Relaxed surfaces of TbInF4 (Cm)

Miller indices refer to the conventional cell with roughly a = 7.0 Å, b = 3.9 Å, c = 7.4 Å, beta = 90.5°. A slab's termination, or an adsorbate's site, needn't be the most stable one. Unless it was free, the lattice is the bulk crystal's, which may come from another functional.

A (001) slab (16 F, 4 In and 4 Tb atoms), relaxed in r2SCAN with the first 8 atoms held:
24
Lattice="3.9624 0 0 -0.0157 6.854 0 0 0 30.3296" pbc="T T F"
F 3.927 0.02 13.568
F 1.938 3.447 13.568
In 1.819 1.235 15.165
In 3.792 4.662 15.165
F 3.891 0.041 16.677
F 1.902 3.468 16.677
F 1.9 1.188 18.381
F 3.873 4.615 18.381
In 1.943 1.269 7.918
F 1.934 3.059 9.228
F 3.92 0.532 9.26
F 3.912 4.654 10.784
F 1.938 1.111 11.109
Tb 3.92 0.011 11.412
Tb 1.933 3.455 11.363
F 3.918 2.371 11.821
F 1.929 5.676 11.885
Tb 3.884 0.043 18.849
Tb 1.894 3.484 18.847
F 1.89 5.769 19.103
F 3.879 2.326 19.438
F 1.901 3.844 21.032
F 3.873 6.33 20.962
In 3.874 4.601 22.36

A (001) slab (8 F, 2 In and 2 Tb atoms), relaxed in r2SCAN with the first 4 atoms held:
12
Lattice="3.9546 0 0 -1.9773 3.4338 0 0 0 28.7331" pbc="T T F"
F 0 2.242 11.838
F 1.977 3.393 13.568
In 1.977 0.96 15.165
F 1.977 3.352 16.677
In 1.977 0.407 7.847
F 0 0.053 9.198
F 1.977 1.093 10.836
Tb 1.977 3.383 11.492
F 1.977 1.05 18.261
Tb 1.977 3.34 19.011
F 0 2.197 19.261
F 1.977 3.361 21.053
